Relaxed structures from a DFT study of H2O2 adsorbed on fluorinated rutile TiO2(110), with 5.2 terminal F and 5.2 bridging F per nm²

They can include metastable forms and reference structures, such as a clean host or a free molecule. Learned potentials proposed many of the starting structures, and made any amorphous part.

A slab (F12H14O74Ti36), relaxed in r2SCAN+rVV10 with the first 54 atoms held:
136
Lattice="10.9719 0 0 3.3121 10.4601 0 0 0 28" pbc="T T F"
H 0.694 0.504 5
H 3.074 2.247 5
H 5.455 3.991 5
H 7.835 5.734 5
H 10.216 7.477 5
H 12.597 9.221 5
H 6.2 1.511 5.433
O 2.484 1.582 5.391
O 4.865 3.325 5.391
H 8.581 3.255 5.433
H 10.962 4.998 5.433
O 7.245 5.068 5.391
H 2.371 6.741 5.433
O 9.626 6.812 5.391
H 4.751 8.485 5.433
O 12.007 8.555 5.391
H 7.132 10.228 5.433
O 3.415 10.299 5.391
O 6.676 0.872 6.001
O 9.057 2.615 6.001
O 11.438 4.358 6.001
O 2.846 6.102 6.001
O 5.227 7.845 6.001
O 7.608 9.588 6.001
Ti 0 0 7.27
Ti 5.486 0 7.27
O 9.032 0.152 7.27
O 4.321 1.591 7.27
Ti 2.381 1.743 7.27
Ti 7.867 1.743 7.27
O 11.413 1.895 7.27
O 6.701 3.335 7.27
Ti 4.761 3.487 7.27
Ti 10.247 3.487 7.27
O 2.821 3.639 7.27
O 9.082 5.078 7.27
Ti 1.656 5.23 7.27
Ti 7.142 5.23 7.27
O 5.202 5.382 7.27
O 11.463 6.821 7.27
Ti 4.037 6.973 7.27
Ti 9.523 6.973 7.27
O 7.583 7.125 7.27
O 2.871 8.565 7.27
Ti 6.417 8.717 7.27
Ti 11.903 8.717 7.27
O 9.963 8.869 7.27
O 5.252 10.308 7.27
O 6.676 0.872 8.538
O 9.057 2.615 8.538
O 11.438 4.358 8.538
O 2.846 6.102 8.538
O 5.227 7.845 8.538
O 7.608 9.588 8.538
O 2.407 1.729 9.278
O 4.785 3.472 9.281
O 7.161 5.218 9.282
O 9.541 6.966 9.283
O 11.923 8.71 9.283
O 3.335 10.452 9.28
Ti 1.195 0.845 10.544
O 4.758 1.003 10.537
O 11.011 2.47 10.511
Ti 3.589 2.621 10.535
Ti 9.077 2.604 10.477
O 2.413 4.211 10.525
Ti 11.447 4.345 10.504
O 9.526 4.494 10.527
O 4.788 5.947 10.514
Ti 2.862 6.095 10.504
O 11.903 6.233 10.538
Ti 5.239 7.826 10.479
Ti 10.738 7.832 10.547
O 3.309 7.974 10.528
O 9.553 9.44 10.527
O 8.62 0.726 10.553
Ti 6.673 0.851 10.552
O 7.145 2.742 10.563
Ti 5.998 4.361 10.557
Ti 8.361 6.106 10.593
O 7.172 7.7 10.551
Ti 7.632 9.59 10.552
Ti 13.102 9.577 10.597
O 5.695 9.715 10.563
O 2.397 1.75 11.812
O 4.771 3.477 11.819
O 7.153 5.226 11.808
O 9.541 6.976 11.82
O 11.913 8.71 11.82
O 3.335 10.454 11.806
O 9.138 2.645 12.477
O 11.451 4.353 12.516
O 2.865 6.101 12.518
O 5.193 7.784 12.486
O 6.636 0.827 12.554
O 7.668 9.614 12.559
Ti 7.842 1.787 13.529
Ti 6.397 8.758 13.55
O 9.057 0.172 13.733
O 6.749 3.314 13.708
Ti 12.579 5.312 13.673
O 7.568 7.114 13.74
O 5.279 10.275 13.73
O 4.357 1.529 13.774
Ti 2.318 1.801 13.792
O 11.411 1.913 13.792
Ti 4.738 3.56 13.818
Ti 10.206 3.555 13.761
O 2.83 3.658 13.781
O 9.121 5.048 13.782
O 5.192 5.383 13.829
O 11.485 6.807 13.768
Ti 3.996 7.044 13.765
O 2.905 8.529 13.786
Ti 10.968 0.025 13.905
Ti 7.133 5.243 13.913
Ti 9.475 7.051 13.9
Ti 11.853 8.792 13.902
O 9.945 8.91 13.884
Ti 5.406 0.105 14.103
F 6.917 0.946 15.007
F 9.069 2.603 14.969
F 11.469 4.362 15.018
F 2.84 6.089 15.023
F 5.245 7.841 14.98
F 7.507 9.376 15.018
F 2.421 1.709 15.603
F 4.873 3.312 15.614
F 7.186 5.178 15.664
F 9.527 6.911 15.651
F 11.977 8.71 15.652
F 3.358 10.433 15.659
O 5.103 0.715 16.316
H 5.091 1.699 16.344
H 3.254 0.731 16.723
O 4.027 0.318 17.162

A slab (F12H14O74Ti36), relaxed in r2SCAN+rVV10 with the first 54 atoms held:
136
Lattice="10.9719 0 0 3.3121 10.4601 0 0 0 28" pbc="T T F"
H 0.694 0.504 5
H 3.074 2.247 5
H 5.455 3.991 5
H 7.835 5.734 5
H 10.216 7.477 5
H 12.597 9.221 5
H 6.2 1.511 5.433
O 2.484 1.582 5.391
O 4.865 3.325 5.391
H 8.581 3.255 5.433
H 10.962 4.998 5.433
O 7.245 5.068 5.391
H 2.371 6.741 5.433
O 9.626 6.812 5.391
H 4.751 8.485 5.433
O 12.007 8.555 5.391
H 7.132 10.228 5.433
O 3.415 10.299 5.391
O 6.676 0.872 6.001
O 9.057 2.615 6.001
O 11.438 4.358 6.001
O 2.846 6.102 6.001
O 5.227 7.845 6.001
O 7.608 9.588 6.001
Ti 0 0 7.27
Ti 5.486 0 7.27
O 9.032 0.152 7.27
O 4.321 1.591 7.27
Ti 2.381 1.743 7.27
Ti 7.867 1.743 7.27
O 11.413 1.895 7.27
O 6.701 3.335 7.27
Ti 4.761 3.487 7.27
Ti 10.247 3.487 7.27
O 2.821 3.639 7.27
O 9.082 5.078 7.27
Ti 1.656 5.23 7.27
Ti 7.142 5.23 7.27
O 5.202 5.382 7.27
O 11.463 6.821 7.27
Ti 4.037 6.973 7.27
Ti 9.523 6.973 7.27
O 7.583 7.125 7.27
O 2.871 8.565 7.27
Ti 6.417 8.717 7.27
Ti 11.903 8.717 7.27
O 9.963 8.869 7.27
O 5.252 10.308 7.27
O 6.676 0.872 8.538
O 9.057 2.615 8.538
O 11.438 4.358 8.538
O 2.846 6.102 8.538
O 5.227 7.845 8.538
O 7.608 9.588 8.538
O 2.405 1.727 9.278
O 4.78 3.476 9.28
O 7.161 5.223 9.284
O 9.542 6.967 9.283
O 11.928 8.708 9.282
O 3.337 10.446 9.281
O 8.63 0.726 10.514
Ti 1.202 0.873 10.54
Ti 6.698 0.86 10.479
O 11.003 2.466 10.524
Ti 3.618 2.619 10.539
Ti 9.065 2.603 10.505
O 7.144 2.749 10.528
O 2.407 4.204 10.511
Ti 11.455 4.351 10.504
O 9.522 4.489 10.539
Ti 2.858 6.085 10.477
Ti 8.36 6.09 10.541
O 11.898 6.231 10.527
O 7.174 7.698 10.527
O 5.693 9.722 10.536
O 4.764 0.999 10.564
Ti 5.982 4.364 10.603
O 4.792 5.957 10.553
Ti 5.255 7.847 10.552
Ti 10.724 7.836 10.599
O 3.315 7.972 10.564
O 9.552 9.443 10.55
Ti 7.606 9.571 10.552
Ti 13.1 9.562 10.552
O 0.023 0 11.819
O 2.385 1.741 11.813
O 4.777 3.475 11.806
O 7.162 5.231 11.821
O 9.531 6.969 11.82
O 11.921 8.716 11.808
O 6.757 0.894 12.486
O 9.066 2.606 12.519
O 11.453 4.353 12.516
O 2.807 6.042 12.477
O 5.295 7.878 12.553
O 7.578 9.547 12.559
Ti 4.016 7.019 13.53
Ti 5.467 0.041 13.55
O 4.358 1.565 13.73
Ti 10.198 3.568 13.674
O 5.19 5.374 13.735
O 2.891 8.523 13.708
O 9.993 8.889 13.741
Ti 10.924 0.055 13.818
O 9.048 0.172 13.83
Ti 2.359 1.83 13.792
Ti 7.826 1.813 13.766
O 11.406 1.903 13.782
O 6.739 3.302 13.786
O 2.819 3.654 13.793
O 9.104 5.062 13.768
Ti 12.589 5.299 13.761
O 11.494 6.785 13.783
O 5.314 10.263 13.773
Ti 4.753 3.507 13.905
Ti 7.099 5.311 13.902
Ti 9.478 7.051 13.9
O 7.563 7.165 13.884
Ti 11.908 8.74 13.913
Ti 6.356 8.834 14.102
F 6.688 0.862 14.98
F 9.084 2.627 15.023
F 11.438 4.339 15.019
F 2.867 6.096 14.97
F 5.098 7.649 15.007
F 7.853 9.629 15.018
F 2.416 1.705 15.604
F 3.46 10.31 15.614
F 4.788 3.444 15.66
F 7.143 5.168 15.652
F 9.594 6.961 15.651
F 11.955 8.669 15.664
O 5.863 9.309 16.316
H 4.928 9.615 16.344
H 3.091 0.616 16.725
O 6.564 10.214 17.163

A slab (F12H14O74Ti36), relaxed in r2SCAN+rVV10 with the first 54 atoms held:
136
Lattice="10.9719 0 0 3.3121 10.4601 0 0 0 28" pbc="T T F"
H 0.694 0.504 5
H 3.074 2.247 5
H 5.455 3.991 5
H 7.835 5.734 5
H 10.216 7.477 5
H 12.597 9.221 5
H 6.2 1.511 5.433
O 2.484 1.582 5.391
O 4.865 3.325 5.391
H 8.581 3.255 5.433
H 10.962 4.998 5.433
O 7.245 5.068 5.391
H 2.371 6.741 5.433
O 9.626 6.812 5.391
H 4.751 8.485 5.433
O 12.007 8.555 5.391
H 7.132 10.228 5.433
O 3.415 10.299 5.391
O 6.676 0.872 6.001
O 9.057 2.615 6.001
O 11.438 4.358 6.001
O 2.846 6.102 6.001
O 5.227 7.845 6.001
O 7.608 9.588 6.001
Ti 0 0 7.27
Ti 5.486 0 7.27
O 9.032 0.152 7.27
O 4.321 1.591 7.27
Ti 2.381 1.743 7.27
Ti 7.867 1.743 7.27
O 11.413 1.895 7.27
O 6.701 3.335 7.27
Ti 4.761 3.487 7.27
Ti 10.247 3.487 7.27
O 2.821 3.639 7.27
O 9.082 5.078 7.27
Ti 1.656 5.23 7.27
Ti 7.142 5.23 7.27
O 5.202 5.382 7.27
O 11.463 6.821 7.27
Ti 4.037 6.973 7.27
Ti 9.523 6.973 7.27
O 7.583 7.125 7.27
O 2.871 8.565 7.27
Ti 6.417 8.717 7.27
Ti 11.903 8.717 7.27
O 9.963 8.869 7.27
O 5.252 10.308 7.27
O 6.676 0.872 8.538
O 9.057 2.615 8.538
O 11.438 4.358 8.538
O 2.846 6.102 8.538
O 5.227 7.845 8.538
O 7.608 9.588 8.538
O 2.407 1.731 9.278
O 4.784 3.475 9.279
O 7.16 5.22 9.278
O 9.54 6.968 9.283
O 11.922 8.713 9.281
O 3.33 10.454 9.281
Ti 6.67 0.859 10.547
O 4.757 1.005 10.536
O 11.008 2.471 10.514
Ti 3.579 2.619 10.545
Ti 9.08 2.601 10.478
O 2.412 4.215 10.527
Ti 5.999 4.363 10.539
Ti 11.443 4.354 10.502
O 9.525 4.494 10.525
O 4.789 5.951 10.518
Ti 2.864 6.095 10.502
O 11.903 6.235 10.535
Ti 5.238 7.832 10.479
Ti 10.746 7.843 10.547
O 3.31 7.976 10.525
O 9.552 9.443 10.532
Ti 7.633 9.591 10.548
O 8.617 0.726 10.559
Ti 1.209 0.859 10.564
O 7.143 2.742 10.559
Ti 8.366 6.111 10.596
O 7.173 7.703 10.555
Ti 13.116 9.587 10.584
O 5.696 9.718 10.559
O 2.391 1.754 11.808
O 4.772 3.479 11.818
O 7.157 5.218 11.803
O 9.543 6.973 11.819
O 11.917 8.707 11.816
O 3.34 10.449 11.809
O 9.128 2.649 12.48
O 11.445 4.359 12.516
O 2.858 6.11 12.518
O 5.193 7.804 12.489
O 6.623 0.837 12.561
O 7.661 9.629 12.565
Ti 7.836 1.795 13.544
Ti 6.397 8.761 13.563
O 9.057 0.177 13.722
O 6.745 3.314 13.715
Ti 12.576 5.316 13.674
O 7.564 7.109 13.715
O 4.343 1.544 13.765
O 11.402 1.916 13.785
Ti 4.725 3.589 13.792
Ti 10.208 3.552 13.755
O 2.824 3.672 13.773
O 9.122 5.051 13.792
O 5.192 5.397 13.81
O 11.478 6.808 13.775
Ti 3.991 7.053 13.758
O 2.905 8.535 13.787
O 5.289 10.286 13.759
Ti 10.961 0.031 13.902
Ti 2.317 1.803 13.859
Ti 7.141 5.246 13.9
Ti 9.475 7.058 13.891
Ti 11.847 8.8 13.888
O 9.948 8.911 13.854
Ti 5.401 0.125 14.074
F 6.926 0.907 15.008
F 9.064 2.606 14.973
F 11.468 4.362 15.019
F 2.841 6.096 15.022
F 5.247 7.84 14.985
F 7.562 9.312 15.019
F 2.376 1.774 15.625
F 4.865 3.35 15.601
F 11.963 8.721 15.643
F 7.17 5.2 15.657
F 9.496 6.953 15.652
F 3.337 10.442 15.657
O 4.808 0.808 16.145
H 4.975 1.775 16.251
O 5.642 0.195 17.143
H 8.317 10.03 17.521

A slab (F12H14O74Ti36), relaxed in r2SCAN+rVV10 with the first 54 atoms held:
136
Lattice="10.9719 0 0 3.3121 10.4601 0 0 0 28" pbc="T T F"
H 0.694 0.504 5
H 3.074 2.247 5
H 5.455 3.991 5
H 7.835 5.734 5
H 10.216 7.477 5
H 12.597 9.221 5
H 6.2 1.511 5.433
O 2.484 1.582 5.391
O 4.865 3.325 5.391
H 8.581 3.255 5.433
H 10.962 4.998 5.433
O 7.245 5.068 5.391
H 2.371 6.741 5.433
O 9.626 6.812 5.391
H 4.751 8.485 5.433
O 12.007 8.555 5.391
H 7.132 10.228 5.433
O 3.415 10.299 5.391
O 6.676 0.872 6.001
O 9.057 2.615 6.001
O 11.438 4.358 6.001
O 2.846 6.102 6.001
O 5.227 7.845 6.001
O 7.608 9.588 6.001
Ti 0 0 7.27
Ti 5.486 0 7.27
O 9.032 0.152 7.27
O 4.321 1.591 7.27
Ti 2.381 1.743 7.27
Ti 7.867 1.743 7.27
O 11.413 1.895 7.27
O 6.701 3.335 7.27
Ti 4.761 3.487 7.27
Ti 10.247 3.487 7.27
O 2.821 3.639 7.27
O 9.082 5.078 7.27
Ti 1.656 5.23 7.27
Ti 7.142 5.23 7.27
O 5.202 5.382 7.27
O 11.463 6.821 7.27
Ti 4.037 6.973 7.27
Ti 9.523 6.973 7.27
O 7.583 7.125 7.27
O 2.871 8.565 7.27
Ti 6.417 8.717 7.27
Ti 11.903 8.717 7.27
O 9.963 8.869 7.27
O 5.252 10.308 7.27
O 6.676 0.872 8.538
O 9.057 2.615 8.538
O 11.438 4.358 8.538
O 2.846 6.102 8.538
O 5.227 7.845 8.538
O 7.608 9.588 8.538
O 2.405 1.735 9.279
O 4.783 3.477 9.281
O 7.167 5.22 9.28
O 9.545 6.962 9.281
O 11.93 8.708 9.28
O 3.337 10.45 9.279
O 8.619 0.721 10.524
Ti 6.682 0.852 10.5
O 4.761 0.999 10.542
O 11.002 2.468 10.536
Ti 9.059 2.595 10.492
O 7.139 2.742 10.538
O 2.409 4.208 10.527
Ti 11.447 4.342 10.513
O 4.787 5.952 10.535
Ti 2.843 6.081 10.513
O 11.902 6.229 10.537
O 7.172 7.697 10.524
Ti 5.233 7.825 10.491
O 9.551 9.44 10.527
Ti 7.609 9.57 10.5
O 5.693 9.717 10.538
Ti 1.155 0.825 10.567
Ti 3.551 2.573 10.553
Ti 5.929 4.321 10.58
O 9.523 4.485 10.554
Ti 8.309 6.06 10.567
Ti 10.683 7.804 10.578
O 3.311 7.971 10.554
Ti 13.061 9.54 10.575
O 0.012 0.001 11.816
O 2.4 1.738 11.821
O 4.773 3.481 11.82
O 7.151 5.226 11.815
O 9.54 6.969 11.821
O 11.914 8.708 11.822
O 6.699 0.856 12.52
O 9.057 2.587 12.507
O 11.482 4.366 12.535
O 2.833 6.068 12.535
O 5.263 7.84 12.505
O 7.626 9.572 12.52
Ti 4.003 7.024 13.649
Ti 5.458 0.048 13.697
Ti 7.836 1.796 13.732
Ti 10.211 3.546 13.655
O 9.104 5.043 13.746
Ti 6.382 8.772 13.73
O 9.028 0.167 13.81
O 4.363 1.557 13.762
O 11.415 1.915 13.786
O 6.735 3.295 13.774
O 2.818 3.653 13.822
Ti 12.603 5.267 13.836
O 5.195 5.396 13.784
O 11.506 6.777 13.814
O 7.58 7.143 13.807
O 2.909 8.54 13.75
O 9.964 8.88 13.806
O 5.287 10.268 13.759
Ti 10.942 0.041 13.898
Ti 2.354 1.783 13.854
Ti 4.746 3.522 13.887
Ti 7.117 5.28 13.899
Ti 9.501 7.011 13.908
Ti 11.886 8.751 13.912
F 6.684 0.862 15.021
F 9.076 2.614 15.002
F 11.366 4.338 15.019
F 2.904 6.16 15.02
F 5.232 7.836 15
F 7.621 9.588 15.019
F 2.438 1.648 15.632
F 4.816 3.449 15.655
F 7.174 5.182 15.651
F 9.551 6.917 15.658
F 11.96 8.683 15.663
F 3.369 10.428 15.652
O 2.331 4.358 16.809
H 1.656 2.62 17.084
H 3.234 4.186 17.112
O 1.561 3.435 17.604
